Relaxed crystal structures

PmErIn2 (Fm-3m), relaxed in r2SCAN:
{"group": "Fm-3m", "cell": {"a": 7.542}, "sites": [["Pm", "4a", 0, 0, 0], ["Er", "4b", 0.5, 0.5, 0.5], ["In", "8c", 0.25, 0.25, 0.25]]}

ErMgIn (P-62m), relaxed in r2SCAN:
{"group": "P-62m", "cell": {"a": 7.442, "c": 4.631}, "sites": [["Er", "3f", 0.5643, 0, 0], ["Mg", "3g", 0.2413, 0, 0.5], ["In", "2d", "1/3", "2/3", 0.5], ["In", "1a", 0, 0, 0]]}

PmInTe2 (R-3m), relaxed in r2SCAN:
{"group": "R-3m", "cell": {"a": 4.5, "c": 24.237}, "sites": [["Pm", "3a", 0, 0, 0], ["In", "3b", 0, 0, 0.5], ["Te", "6c", 0, 0, 0.2583]]}

PmTl6In (P4/mmm), relaxed in r2SCAN:
{"group": "P4/mmm", "cell": {"a": 4.756, "c": 10.094}, "sites": [["Pm", "1a", 0, 0, 0], ["In", "1c", 0.5, 0.5, 0], ["Tl", "4i", 0, 0.5, 0.241], ["Tl", "1b", 0, 0, 0.5], ["Tl", "1d", 0.5, 0.5, 0.5]]}

PmErIn2Te4 (R-3m), relaxed in r2SCAN:
{"group": "R-3m", "cell": {"a": 4.434, "c": 48.477}, "sites": [["Pm", "3a", 0, 0, 0], ["Er", "3b", 0, 0, 0.5], ["In", "6c", 0, 0, 0.2492], ["Te", "6c", 0, 0, 0.1312], ["Te", "6c", 0, 0, 0.3715]]}

PmErCl6 (P-6), relaxed in r2SCAN:
{"group": "P-6", "cell": {"a": 7.458, "c": 4.043}, "sites": [["Pm", "1c", "1/3", "2/3", 0], ["Er", "1f", "2/3", "1/3", 0.5], ["Cl", "3j", 0.3989, 0.3034, 0], ["Cl", "3k", 0.6142, 0.6988, 0.5]]}

PmInSe2 (R-3m), relaxed in r2SCAN:
{"group": "R-3m", "cell": {"a": 4.243, "c": 23.106}, "sites": [["Pm", "3a", 0, 0, 0], ["In", "3b", 0, 0, 0.5], ["Se", "6c", 0, 0, 0.2621]]}
